Relaxed point defects in BaPbTi2O6 (I4mm)

Each is one defect in a periodic cell, named by the atoms that it adds and removes. Nearby atoms may have rearranged, and its site needn't be the most stable one. Unless it was free, the lattice is the bulk crystal's, which may come from another functional.

O in place of one Ba atom (Ba5O37Pb6Ti12, charge -4), loosely relaxed in r2SCAN:
60
Lattice="-2.7741 -8.3223 4.2337 -8.3223 2.7741 4.2337 -8.3223 -2.7741 -4.2337" pbc="T T T"
O -9.738 -4.119 -2.208
Ti -8.329 -5.495 -2.076
Ti -11.057 -2.815 -2.112
O -5.515 -2.767 -0.336
O -11.116 -2.734 -0.281
O -8.257 -5.533 -0.24
Ba -11.095 -5.611 -0.114
O -11.089 -8.228 0.05
Pb -13.956 -2.727 0.239
Pb -8.215 -8.271 0.281
Pb -8.306 -2.755 0.262
Pb -2.772 -3.009 0.379
O -12.514 -4.088 1.815
O -9.675 -4.104 1.807
O -12.487 -1.363 1.803
O -9.647 -1.381 1.8
O -7.005 -1.37 1.811
O -15.234 -6.96 1.863
O -6.963 -6.975 1.874
O -12.539 -6.877 1.878
O -9.653 -6.886 1.886
O -15.22 -4.089 1.866
O -6.981 -4.076 1.853
O -4.237 -3.955 1.883
O -15.154 -1.408 1.916
O -12.579 -9.588 1.984
O -9.629 -9.608 1.984
Ti -11.104 -8.428 2.011
Ti -11.104 -2.736 2.017
O -4.189 -1.31 1.961
Ti -13.872 -5.522 2.088
Ti -8.325 -5.549 2.092
Ti -13.914 -0.011 2.087
Ti -5.569 -2.736 2.187
Ti -8.324 0.063 2.208
Ti -5.505 -8.408 2.299
O -11.1 -2.649 3.789
O -11.089 -8.151 3.887
O -13.893 -5.518 3.892
O -8.295 -5.538 3.896
O -16.551 -8.313 4.015
O -5.621 -2.727 4.005
O -8.274 -0.063 3.962
O -5.652 -8.325 4.064
Ba -13.833 -8.299 4.152
Ba -8.341 -8.342 4.18
Pb -11.112 -5.768 4.316
Ba -13.784 -2.769 4.253
Ba -8.427 -2.786 4.256
Pb -5.635 -5.538 4.533
O -12.487 -6.942 6.029
O -9.7 -6.946 6.032
O -15.266 -6.867 6.081
O -6.921 -6.848 6.09
O -12.591 -4.238 6.092
O -9.629 -4.24 6.057
O -9.629 -1.201 6.109
Ti -8.359 -5.605 6.477
Ti -11.097 -4.033 7.224
O -11.104 -5.432 8.107

O in place of one Ba atom (Ba5O37Pb6Ti12, charge -1, atomic moments summing to 0.9 μB), loosely relaxed in r2SCAN:
60
Lattice="-2.7741 -8.3223 4.2337 -8.3223 2.7741 4.2337 -8.3223 -2.7741 -4.2337" pbc="T T T"
O -9.955 -4.556 -2.354
Ti -11.156 -2.852 -2.15
O -9.189 -2.426 -2.227
Ti -8.339 -5.534 -2.125
Ti -5.647 -2.751 -2.15
O -11.127 -2.762 -0.356
O -8.299 -5.566 -0.314
O -5.609 -2.768 -0.329
O -11.064 -8.311 -0.171
Ba -11.084 -5.521 -0.075
Pb -8.198 -8.369 0.223
Pb -2.766 -2.901 0.239
Pb -13.923 -2.708 0.238
Pb -8.294 -2.679 0.303
O -12.509 -6.976 1.821
O -9.668 -6.862 1.849
O -15.219 -4.155 1.824
O -12.502 -4.147 1.797
O -9.627 -4.084 1.785
O -6.929 -4.139 1.821
O -12.525 -1.429 1.834
O -9.675 -1.39 1.838
O -9.572 -9.564 1.87
O -12.545 -9.492 1.871
O -15.25 -6.988 1.865
O -6.945 -6.969 1.89
O -4.116 -4.142 1.898
O -15.252 -1.429 1.888
O -7.002 -1.447 1.879
O -4.21 -1.404 1.87
Ti -10.967 -8.172 2.05
Ti -13.874 -5.553 2.09
Ti -8.274 -5.522 2.086
Ti -11.123 -2.767 2.08
Ti -5.536 -2.786 2.145
Ti -5.48 -8.336 2.296
Ti -2.739 -5.633 2.297
Ti -8.33 0.068 2.257
O -11.076 -8.336 3.85
O -13.854 -5.544 3.877
O -8.274 -5.527 3.879
O -11.102 -2.831 3.86
O -5.573 -2.837 3.938
O -16.608 -8.315 4.026
O -8.359 -0.053 4.02
O -5.552 -8.32 4.075
Ba -13.844 -8.29 4.195
Ba -8.347 -8.316 4.181
Ba -13.845 -2.781 4.163
Ba -8.37 -2.801 4.2
Pb -5.71 -5.497 4.393
Pb -11.13 -5.524 4.565
O -9.705 -6.969 6.113
O -15.218 -6.894 6.13
O -12.446 -6.912 6.107
O -6.927 -6.904 6.096
O -9.75 -4.261 6.097
O -12.473 -4.194 6.099
O -9.717 -1.548 6.132
Ti -8.377 -5.575 6.486

O in place of one Ba atom (Ba5O37Pb6Ti12, charge +1, atomic moments summing to 0.9 μB), loosely relaxed in r2SCAN:
60
Lattice="-2.7741 -8.3223 4.2337 -8.3223 2.7741 4.2337 -8.3223 -2.7741 -4.2337" pbc="T T T"
O -7.874 -2.791 -2.729
O -7.09 -1.677 -2.559
O -9.848 -4.279 -2.312
Ti -11.046 -2.745 -2.169
O -8.278 -5.604 -0.367
O -5.599 -2.752 -0.421
O -11.159 -2.748 -0.35
O -11.138 -8.3 -0.194
Ba -11.073 -5.515 -0.091
Pb -13.72 -2.878 0.001
Pb -8.169 -8.191 0.09
Pb -2.799 -2.75 0.274
Pb -8.313 -2.665 0.308
O -15.406 -1.132 1.713
O -9.614 -7.108 1.776
O -9.678 -4.178 1.818
O -12.5 -4.114 1.784
O -15.195 -4 1.824
O -12.629 -9.603 1.869
O -6.915 -6.96 1.852
O -15.248 -6.925 1.886
O -12.498 -6.888 1.866
O -6.969 -4.137 1.868
O -4.113 -4.129 1.903
O -12.523 -1.459 1.868
O -9.686 -1.425 1.883
O -7.012 -1.415 1.926
O -4.217 -1.406 1.865
Ti -11.213 -8.206 1.983
Ti -13.567 0.009 2.034
Ti -8.289 -5.581 2.092
Ti -13.896 -5.488 2.088
Ti -16.778 -2.89 2.052
Ti -11.043 -2.845 2.134
Ti -5.546 -2.778 2.172
Ti -5.456 -8.285 2.275
Ti -2.8 -5.654 2.283
Ti -8.35 0.069 2.318
O -11.05 -8.411 3.769
O -8.362 -5.583 3.874
O -13.904 -5.484 3.878
O -11.088 -2.868 3.913
O -5.609 -8.315 4.041
O -5.552 -2.729 3.972
O -16.537 -8.319 4.067
Ba -13.776 -8.295 4.132
O -8.415 -0.054 4.076
Ba -8.392 -8.304 4.216
Ba -8.347 -2.834 4.179
Ba -13.833 -2.739 4.186
Pb -5.676 -5.603 4.462
Pb -11.058 -5.546 4.552
O -12.503 -6.928 6.121
O -6.992 -6.881 6.106
O -15.293 -6.834 6.114
O -12.476 -4.177 6.11
O -9.741 -4.202 6.131
O -9.757 -6.93 6.173
O -9.725 -1.454 6.158
Ti -8.379 -5.556 6.532

O in place of one Ti atom (Ba6O37Pb6Ti11, charge +2), loosely relaxed in r2SCAN:
60
Lattice="-2.7741 -8.3223 4.2337 -8.3223 2.7741 4.2337 -8.3223 -2.7741 -4.2337" pbc="T T T"
O -9.751 -4.083 -2.44
Ti -8.416 -5.437 -2.15
Ti -11.209 -2.815 -2.004
O -12.729 -1.564 -1.91
O -11.673 -8.241 -0.464
O -8.173 -1.037 -0.54
O -8.397 -5.159 -0.308
O -5.438 -2.704 -0.33
O -10.784 -2.851 -0.196
Ba -11.06 -5.69 0.199
Pb -13.922 -2.665 0.21
Pb -2.826 -2.663 0.157
Pb -8.284 -8.22 0.253
Pb -8.529 -2.975 0.468
O -13.1 -9.662 1.549
O -6.838 -6.888 1.732
O -4.208 -4.111 1.686
O -6.99 -3.992 1.667
O -12.421 -1.386 1.813
O -9.468 -9.508 1.924
O -12.69 -6.818 1.938
O -15.295 -4.071 1.939
O -12.505 -4.076 1.938
O -4.121 -1.469 1.915
O -9.563 -1.421 1.859
O -15.21 -1.326 1.859
O -15.264 -7.012 1.995
Ti -2.884 -5.486 2.014
O -1.466 -4.058 1.997
O -6.897 -1.333 2.004
O -9.429 -6.762 2.055
O -9.617 -4.085 2.067
Ti -5.529 -2.756 2.065
Ti -13.768 -0.045 2.107
Ti -8.121 -5.6 2.233
Ti -11.106 -2.779 2.214
O -10.829 -9.311 2.312
Ti -13.897 -5.444 2.266
Ti -8.276 0.028 2.298
O -5.655 -8.462 3.789
O -5.579 -3.102 3.89
O -7.638 -5.567 4.04
O -13.91 -5.507 4.033
O -11.095 -2.707 3.996
O -16.759 -8.282 4.07
Ba -13.734 -8.326 4.09
Ba -13.907 -2.699 4.093
O -8.307 0.08 4.078
Ba -8.34 -8.298 4.199
Ba -2.894 -8.113 4.235
Ba -8.327 -2.753 4.302
Pb -11.089 -5.511 4.509
Pb -5.453 -5.215 4.683
O -15.336 -6.872 5.931
O -12.433 -6.976 6.03
O -9.804 -6.881 6.049
O -12.432 -4.24 5.953
O -9.773 -4.164 6.129
Ti -13.854 -5.574 6.257
Ti -8.338 -5.563 6.526

O in place of one Ti atom (Ba6O37Pb6Ti11, charge +4), loosely relaxed in r2SCAN:
60
Lattice="-2.7741 -8.3223 4.2337 -8.3223 2.7741 4.2337 -8.3223 -2.7741 -4.2337" pbc="T T T"
O -9.697 -4.163 -2.199
Ti -5.51 -2.805 -2.059
Ti -11.121 -2.94 -2.006
O -8.355 -0.572 -0.515
O -8.267 -5.98 -0.338
O -5.585 -2.666 -0.269
O -11.128 -2.766 -0.217
Ba -10.995 -10.973 0.015
Pb -2.798 -2.778 0.142
Ba -11.077 -5.707 0.152
Pb -13.848 -2.657 0.197
Pb -8.384 -2.77 0.436
Pb -8.087 -8.074 0.618
O -9.263 -9.647 1.431
O -15.267 -4.067 1.668
O -7.005 -4.086 1.699
O -4.191 -4.087 1.655
O -15.319 -6.909 1.816
O -9.419 -6.9 1.93
O -9.649 -4.108 1.865
O -12.469 -1.372 1.917
O -9.632 -1.396 1.87
O -6.968 -1.406 1.941
O -12.406 -9.548 2.022
O -12.752 -6.819 2
Ti -2.926 -5.518 1.995
O -12.566 -4.113 1.961
O -15.231 -1.361 1.955
O -4.163 -1.385 1.988
O -6.796 -6.866 2.071
Ti -16.701 -2.832 2.083
Ti -5.56 -2.808 2.079
Ti -14.018 -5.446 2.159
Ti -11.148 -2.782 2.154
Ti -5.442 -8.306 2.288
Ti -8.253 -5.509 2.291
Ti -8.299 0.045 2.285
O -11.272 -8.863 2.401
O -16.538 -8.54 3.834
O -3.464 -5.543 3.764
O -5.576 -3.191 3.876
O -11.093 -2.765 3.948
O -14.387 -5.459 3.972
O -5.359 -8.306 4.066
O -8.239 -5.464 4.074
Ba -13.91 -2.723 4.126
O -8.379 0.098 4.055
Ba -13.875 -8.256 4.216
Ba -8.302 -8.296 4.194
Ba -8.374 -2.731 4.183
Pb -11.078 -5.576 4.466
Pb -5.421 -5.332 4.768
O -6.597 -6.79 5.921
O -12.422 -4.253 5.854
O -9.706 -6.952 6.043
O -12.37 -6.905 6.047
O -9.84 -1.354 6.095
O -15.127 -6.85 6.235
O -9.786 -4.172 6.208
Ti -8.384 -5.456 6.316

O in place of one Ti atom (Ba6O37Pb6Ti11, charge -2), loosely relaxed in r2SCAN:
60
Lattice="-2.7741 -8.3223 4.2337 -8.3223 2.7741 4.2337 -8.3223 -2.7741 -4.2337" pbc="T T T"
O -9.765 -4.178 -2.439
Ti -11.166 -2.877 -2.105
O -11.103 -8.307 -0.451
O -8.33 -5.445 -0.376
O -5.644 -2.766 -0.362
O -11.022 -2.828 -0.305
Ba -11.082 -5.651 0.084
Pb -2.659 -2.804 0.137
Pb -8.321 -2.931 0.243
Pb -13.988 -2.823 0.164
Pb -8.492 -8.238 0.276
O -12.352 -9.746 1.745
O -9.846 -9.745 1.686
O -15.239 -4.081 1.831
O -4.143 -4.091 1.804
O -15.211 -1.404 1.797
O -7.118 -9.584 1.891
O -15.281 -6.891 1.908
O -9.497 -6.862 1.891
O -6.894 -6.872 1.887
O -12.658 -6.843 1.911
O -12.527 -4.069 1.908
O -9.674 -4.115 1.942
O -6.943 -4.092 1.867
O -12.468 -1.361 1.871
O -4.173 -1.373 1.863
Ti -16.666 -2.768 2.032
O -9.707 -1.421 1.955
O -6.939 -1.419 1.954
Ti -5.53 -2.813 2.149
Ti -13.812 -0.08 2.071
Ti -8.315 -0.077 2.065
Ti -5.584 -8.29 2.168
Ti -13.9 -5.557 2.218
Ti -11.094 -2.817 2.175
Ti -8.277 -5.577 2.257
O -11.076 -9.422 2.424
O -5.518 -2.758 3.94
O -16.603 -8.235 4.007
O -5.601 -8.247 3.986
O -13.887 -5.538 4.03
O -11.115 -2.737 3.97
O -8.333 0.002 4.037
Ba -13.769 -8.333 4.146
O -8.28 -5.572 4.063
Ba -8.43 -8.338 4.15
Ba -13.898 -2.78 4.178
Ba -8.31 -2.788 4.199
Pb -11.134 -5.776 4.367
O -11.094 -8.098 4.488
Pb -5.36 -5.48 4.553
O -9.745 -1.336 6.042
O -12.475 -4.181 6.08
O -9.725 -4.196 6.083
O -6.747 -6.838 6.164
O -12.561 -6.874 6.251
O -9.622 -6.896 6.288
Ti -11.107 -2.824 6.258
Ti -8.303 -5.524 6.411
Ba -11.108 -5.586 8.266

O in place of one Ti atom (Ba6O37Pb6Ti11, charge -4), loosely relaxed in r2SCAN:
60
Lattice="-2.7741 -8.3223 4.2337 -8.3223 2.7741 4.2337 -8.3223 -2.7741 -4.2337" pbc="T T T"
O -9.784 -4.233 -2.411
Ti -11.168 -2.797 -2.129
O -8.335 -0.624 -0.734
O -11.107 -8.303 -0.425
O -8.323 -5.551 -0.371
O -11.094 -2.831 -0.286
O -5.532 -2.794 -0.335
Ba -11.103 -11.01 0.018
Ba -11.088 -5.613 0.046
Pb -8.321 -2.767 0.15
Pb -13.852 -2.765 0.209
Pb -2.82 -2.705 0.178
Pb -8.509 -8.28 0.299
O -12.751 -9.824 1.724
O -9.454 -9.797 1.706
O -12.671 -6.846 1.808
O -9.509 -6.849 1.816
O -15.241 -4.128 1.83
O -4.135 -4.118 1.812
O -15.193 -1.446 1.829
O -12.438 -1.445 1.777
O -4.192 -1.45 1.753
O -15.271 -6.95 1.894
O -6.913 -6.939 1.877
O -12.52 -4.102 1.892
O -9.679 -4.123 1.924
O -6.926 -4.126 1.861
O -9.664 -1.405 1.882
O -6.991 -1.41 1.856
Ti -5.575 -8.331 2.149
Ti -16.66 -2.791 2.063
Ti -5.567 -2.764 2.103
Ti -11.072 -2.743 2.112
Ti -13.817 -0.003 2.054
Ti -13.877 -5.541 2.182
Ti -8.306 -5.544 2.196
Ti -8.314 0.067 2.227
O -5.658 -8.35 3.947
O -11.106 -2.752 3.93
O -5.541 -2.705 3.895
O -16.545 -8.351 3.965
O -8.356 -5.56 4.009
O -13.809 -5.543 3.997
Ba -13.696 -8.322 4.075
Ba -8.504 -8.329 4.074
O -8.312 -0.024 4.066
Ba -13.912 -2.77 4.169
Ba -8.294 -2.788 4.182
Pb -11.103 -5.455 4.383
O -11.1 -7.874 4.468
Pb -5.352 -5.53 4.557
O -9.73 -1.382 6.049
O -7.02 -6.963 6.127
O -15.17 -6.948 6.086
O -12.453 -4.18 6.062
O -9.747 -4.195 6.068
O -12.448 -6.868 6.324
O -9.734 -6.881 6.328
Ti -11.106 -2.769 6.272
Ti -8.298 -5.562 6.404

O in place of one Ti atom (Ba6O37Pb6Ti11, charge +1, atomic moments summing to 0.9 μB), loosely relaxed in r2SCAN:
60
Lattice="-2.7741 -8.3223 4.2337 -8.3223 2.7741 4.2337 -8.3223 -2.7741 -4.2337" pbc="T T T"
O -9.762 -4.136 -2.303
Ti -8.371 -5.501 -2.079
Ti -11.238 -2.846 -1.923
O -11.69 -8.282 -0.468
O -8.314 -5.486 -0.275
O -5.493 -2.683 -0.335
O -11.058 -2.842 -0.122
Pb -8.286 -8.203 0.243
Ba -11.046 -5.692 0.179
Pb -8.314 -2.878 0.214
Pb -13.886 -2.728 0.246
Pb -2.788 -2.7 0.212
O -13.033 -9.706 1.667
O -6.815 -6.917 1.698
O -6.898 -4.054 1.659
O -4.156 -4.113 1.661
O -12.691 -6.856 1.919
O -15.283 -4.13 1.881
O -12.513 -4.108 1.937
O -4.147 -1.466 1.9
O -15.24 -1.368 1.902
O -12.474 -1.379 1.873
O -9.639 -1.374 1.892
O -9.795 -9.507 1.953
O -15.278 -7.061 1.993
O -9.387 -6.775 1.997
Ti -2.87 -5.507 2.013
O -9.569 -4.076 2.006
O -6.935 -1.372 1.991
Ti -8.092 -5.57 2.131
Ti -5.55 -2.802 2.079
Ti -13.748 -0.069 2.103
Ti -13.867 -5.46 2.234
Ti -10.969 -2.797 2.152
Ti -8.303 0 2.294
O -4.42 1.242 2.267
O -10.873 -8.739 2.361
O -10.966 -8.623 3.688
O -5.617 -8.392 3.784
O -5.559 -3.119 3.9
O -7.58 -5.568 3.958
O -13.933 -5.544 4.011
O -11.039 -2.741 3.957
O -16.792 -8.28 4.126
Ba -13.779 -8.328 4.124
Ba -13.829 -2.732 4.079
O -8.347 0.055 4.07
Ba -8.281 -8.276 4.207
Ba -2.923 -8.177 4.269
Ba -8.304 -2.804 4.28
Pb -11.079 -5.556 4.502
Pb -5.456 -5.303 4.721
O -12.419 -4.255 5.923
O -12.444 -6.962 6.017
O -15.397 -6.858 5.986
O -9.815 -6.896 6.07
O -9.768 -4.197 6.133
Ti -13.848 -5.563 6.246
O -9.783 -1.354 6.204
Ti -8.373 -5.571 6.568

O in place of one Ti atom (Ba6O37Pb6Ti11, charge +3, atomic moments summing to 0.9 μB), loosely relaxed in r2SCAN:
60
Lattice="-2.7741 -8.3223 4.2337 -8.3223 2.7741 4.2337 -8.3223 -2.7741 -4.2337" pbc="T T T"
O -9.698 -4.155 -2.211
Ti -11.144 -2.953 -2.036
O -8.325 -0.324 -0.477
O -8.269 -5.944 -0.344
O -5.603 -2.684 -0.286
O -11.17 -2.782 -0.24
Ba -10.994 -10.983 0.008
Ba -11.077 -5.682 0.145
Pb -2.807 -2.788 0.132
Pb -13.841 -2.664 0.182
Pb -8.385 -2.829 0.284
Pb -8.097 -8.077 0.64
O -9.251 -9.661 1.415
O -15.293 -4.086 1.672
O -4.186 -4.092 1.662
O -15.305 -6.932 1.783
O -6.979 -4.119 1.783
O -9.419 -6.895 1.896
O -9.679 -4.136 1.924
O -15.214 -1.373 1.92
O -12.467 -1.383 1.916
O -9.656 -1.401 1.904
O -4.165 -1.393 1.946
O -12.737 -6.804 2.017
Ti -2.934 -5.524 1.995
O -12.586 -4.106 1.972
O -6.967 -1.416 1.959
O -12.342 -9.544 2.095
O -6.808 -6.895 2.076
Ti -14.001 -5.433 2.141
Ti -16.702 -2.831 2.079
Ti -5.599 -2.823 2.101
Ti -11.11 -2.769 2.164
Ti -13.823 -0.034 2.153
Ti -5.441 -8.314 2.289
Ti -8.28 -5.477 2.298
Ti -8.316 0.019 2.278
O -11.241 -8.762 2.438
O -16.519 -8.55 3.812
O -3.448 -5.539 3.779
O -5.54 -3.138 3.911
O -14.416 -5.475 3.956
O -11.094 -2.761 3.967
O -8.384 0.088 4.047
O -5.348 -8.309 4.069
O -8.309 -5.481 4.083
Ba -13.923 -2.745 4.133
Ba -13.865 -8.277 4.213
Ba -8.303 -8.301 4.189
Ba -8.372 -2.74 4.176
Pb -11.09 -5.597 4.433
Pb -5.387 -5.34 4.807
O -6.592 -6.801 5.91
O -12.423 -4.25 5.863
O -9.711 -6.952 6.042
O -12.368 -6.906 6.043
O -9.834 -1.356 6.101
O -15.111 -6.866 6.242
O -9.776 -4.166 6.228
Ti -8.393 -5.47 6.298

O in place of one Ti atom (Ba6O37Pb6Ti11, charge -1, atomic moments summing to 0.9 μB), loosely relaxed in r2SCAN:
60
Lattice="-2.7741 -8.3223 4.2337 -8.3223 2.7741 4.2337 -8.3223 -2.7741 -4.2337" pbc="T T T"
O -9.757 -4.134 -2.454
Ti -11.201 -2.892 -2.103
O -8.302 -1.226 -1.737
O -11.112 -8.331 -0.454
O -8.326 -5.436 -0.374
O -5.628 -2.756 -0.377
O -11.024 -2.823 -0.308
Ba -11.078 -5.687 0.078
Pb -14.002 -2.818 0.147
Pb -2.651 -2.802 0.124
Pb -8.375 -8.188 0.238
Pb -8.332 -2.988 0.291
O -9.945 -9.7 1.747
O -12.261 -9.703 1.804
O -15.246 -4.056 1.828
O -4.153 -4.1 1.815
O -15.214 -1.36 1.761
O -7.143 -9.568 1.877
O -15.284 -6.887 1.891
O -12.656 -6.851 1.929
O -9.501 -6.885 1.902
O -6.889 -6.871 1.867
O -12.523 -4.078 1.906
O -9.668 -4.133 1.929
O -6.956 -4.097 1.86
O -12.454 -1.363 1.874
O -9.697 -1.439 1.944
O -4.179 -1.385 1.896
Ti -16.669 -2.747 2.018
O -6.932 -1.423 1.966
Ti -13.769 -0.093 2.059
Ti -8.305 -0.079 2.056
Ti -5.562 -8.285 2.174
Ti -13.894 -5.556 2.203
Ti -11.092 -2.82 2.165
Ti -5.534 -2.826 2.159
Ti -8.281 -5.606 2.261
O -16.612 -8.212 4.014
O -5.591 -8.239 3.995
O -13.913 -5.531 4.018
O -5.534 -2.799 3.953
O -11.106 -2.734 3.955
O -8.347 0.005 4.037
O -8.277 -5.586 4.067
Ba -13.766 -8.326 4.154
Ba -8.417 -8.348 4.169
Ba -13.892 -2.761 4.162
Ba -8.319 -2.787 4.201
Pb -11.134 -5.778 4.318
O -11.088 -8.069 4.472
Pb -5.448 -5.435 4.532
O -12.481 -4.189 6.076
O -9.722 -4.2 6.086
O -9.753 -1.309 6.052
O -6.723 -6.828 6.166
O -12.569 -6.887 6.26
O -9.616 -6.904 6.309
Ti -11.112 -2.826 6.263
Ti -8.315 -5.509 6.411
Ba -11.113 -5.585 8.23

O in place of one Ti atom (Ba6O37Pb6Ti11, charge -3, atomic moments summing to 0.9 μB), loosely relaxed in r2SCAN:
60
Lattice="-2.7741 -8.3223 4.2337 -8.3223 2.7741 4.2337 -8.3223 -2.7741 -4.2337" pbc="T T T"
O -9.779 -4.223 -2.417
Ti -11.141 -2.797 -2.11
O -8.342 -0.703 -0.765
O -11.109 -8.297 -0.416
O -8.319 -5.438 -0.351
O -11.091 -2.83 -0.275
O -5.531 -2.79 -0.329
Ba -11.104 -11.007 0.015
Ba -11.1 -5.613 0.076
Pb -13.837 -2.76 0.211
Pb -2.829 -2.693 0.172
Pb -8.513 -8.294 0.289
Pb -8.329 -2.908 0.261
O -12.744 -9.815 1.715
O -9.463 -9.789 1.689
O -12.683 -6.85 1.827
O -9.511 -6.846 1.828
O -15.249 -4.103 1.845
O -6.951 -4.092 1.826
O -4.146 -4.119 1.823
O -15.197 -1.434 1.826
O -12.442 -1.442 1.793
O -4.18 -1.447 1.763
O -15.287 -6.938 1.911
O -6.896 -6.914 1.893
O -12.517 -4.1 1.898
O -9.649 -4.1 1.885
O -9.669 -1.392 1.894
O -6.986 -1.387 1.872
Ti -5.584 -8.338 2.126
Ti -16.657 -2.771 2.075
Ti -11.085 -2.741 2.125
Ti -5.552 -2.744 2.11
Ti -13.841 -0.001 2.072
Ti -8.293 -5.571 2.215
Ti -13.88 -5.539 2.203
Ti -8.316 0.058 2.236
O -16.573 -8.385 3.949
O -5.625 -8.393 3.924
O -11.093 -2.785 3.939
O -5.55 -2.699 3.898
O -13.824 -5.526 4.009
O -8.35 -5.54 4.018
O -8.316 0.008 4.04
Ba -13.745 -8.326 4.09
Ba -8.449 -8.341 4.091
Ba -13.891 -2.762 4.168
Ba -8.298 -2.778 4.198
O -11.093 -7.973 4.32
Pb -5.356 -5.523 4.546
Pb -11.098 -5.446 4.477
O -15.179 -6.95 6.069
O -7.021 -6.979 6.117
O -12.444 -4.185 6.057
O -9.75 -4.192 6.069
O -9.723 -1.362 6.072
O -12.438 -6.877 6.224
O -9.76 -6.88 6.226
Ti -11.104 -2.75 6.281
Ti -8.282 -5.567 6.385

O in place of one Pb atom (Ba6O37Pb5Ti12, charge -2), loosely relaxed in r2SCAN:
60
Lattice="-2.7741 -8.3223 4.2337 -8.3223 2.7741 4.2337 -8.3223 -2.7741 -4.2337" pbc="T T T"
O -9.724 -4.182 -2.315
Ti -11.106 -2.772 -2.147
Ti -8.328 -5.506 -2.043
Ti -5.585 -2.777 -2.04
O -11.36 -2.654 -0.413
O -11.023 -8.326 -0.331
O -8.303 -5.671 -0.266
O -5.49 -2.791 -0.264
Ba -11.102 -5.532 -0.066
Ba -5.582 -0.047 -0.041
Pb -8.359 -8.314 0.216
Pb -13.868 -2.764 0.184
Pb -2.772 -2.843 0.207
O -9.777 -3.583 1.053
O -12.513 -9.653 1.833
O -15.176 -6.959 1.836
O -9.628 -7.027 1.847
O -4.138 -1.425 1.819
O -9.657 -9.7 1.863
O -12.467 -6.954 1.851
O -6.921 -7.017 1.856
O -15.2 -4.136 1.88
O -12.477 -4.12 1.868
O -4.108 -4.118 1.879
O -15.212 -1.423 1.895
O -12.529 -1.416 1.859
O -6.894 -4.217 1.958
O -6.943 -1.388 1.95
Ti -13.861 -5.518 2.133
Ti -5.599 -2.756 2.118
Ti -11.113 -2.696 2.137
O -9.787 -1.237 2.077
Ti -8.329 -0.069 2.149
Ti -11.09 -8.317 2.173
Ti -8.167 -5.599 2.168
O -9.65 -4.273 2.34
O -16.627 -8.363 3.89
O -13.832 -5.549 3.929
O -5.525 -2.747 3.929
O -11.1 -8.266 3.951
O -5.524 -8.342 3.951
O -8.243 -5.619 3.963
O -11.14 -2.702 3.997
O -8.271 0.047 3.958
Ba -13.858 -8.324 4.179
Ba -13.867 -2.761 4.187
Ba -8.302 -2.745 4.181
Pb -11.106 -5.557 4.476
Pb -5.517 -5.53 4.464
O -6.905 -6.884 5.985
O -15.256 -6.934 6.12
O -12.417 -6.856 6.079
O -9.724 -6.886 6.069
O -12.445 -4.176 6.117
O -9.707 -4.179 6.058
O -9.712 -1.341 6.082
Ti -8.317 -5.572 6.321
Ti -11.099 -2.769 6.329
Ti -13.845 -5.603 6.392
Ba -11.077 -5.552 8.427

O in place of one Pb atom (Ba6O37Pb5Ti12, charge -4), loosely relaxed in r2SCAN:
60
Lattice="-2.7741 -8.3223 4.2337 -8.3223 2.7741 4.2337 -8.3223 -2.7741 -4.2337" pbc="T T T"
O -9.745 -4.24 -2.39
Ti -8.386 -5.616 -2.051
Ti -11.03 -2.774 -2.086
Ti -6.867 -2.795 -1.212
O -11.055 -8.318 -0.318
O -8.323 -5.736 -0.269
O -11.186 -2.763 -0.313
O -8.273 -2.805 -0.325
Ba -11.068 -5.503 -0.04
O -5.472 -2.783 0.032
Ba -11.154 -0.013 0.074
Pb -2.939 -2.751 0.162
Pb -13.783 -2.64 0.303
Pb -8.28 -8.411 0.376
O -12.526 -9.634 1.829
O -15.186 -6.983 1.805
O -12.502 -6.959 1.826
O -9.761 -9.613 1.897
O -9.659 -7.008 1.89
O -6.926 -6.938 1.861
O -15.226 -4.162 1.859
O -12.485 -4.209 1.889
O -4.054 -4.118 1.883
O -12.417 -1.603 1.88
O -15.283 -1.528 1.893
O -4.078 -1.402 1.854
O -9.695 -4.234 1.961
O -6.873 -4.192 2.019
O -9.689 -1.363 2.002
O -6.874 -1.333 1.993
Ti -13.859 -5.508 2.105
Ti -8.299 -5.464 2.117
Ti -5.602 -2.734 2.118
Ti -8.3 -0.049 2.127
Ti -11.153 -8.252 2.213
Ti -5.537 -8.326 2.163
Ti -11.012 -2.746 2.168
O -16.631 -8.379 3.819
O -13.846 -5.557 3.916
O -8.306 -5.563 3.947
O -8.283 0.043 3.922
O -5.493 -8.298 3.983
O -11.136 -8.174 3.993
O -11.071 -2.797 3.992
O -5.493 -2.776 3.965
Ba -8.286 -2.749 4.142
Ba -8.278 -8.298 4.193
Ba -13.824 -2.797 4.205
Pb -11.074 -5.552 4.444
Pb -5.53 -5.524 4.432
O -9.723 -6.89 6.03
O -6.882 -6.918 6.039
O -9.699 -1.394 6.043
O -12.399 -6.855 6.11
O -15.168 -6.787 6.142
O -9.702 -4.187 6.068
O -12.409 -4.148 6.083
Ti -8.297 -5.556 6.284
Ti -11.08 -2.765 6.348
Ba -11.062 -5.554 8.364
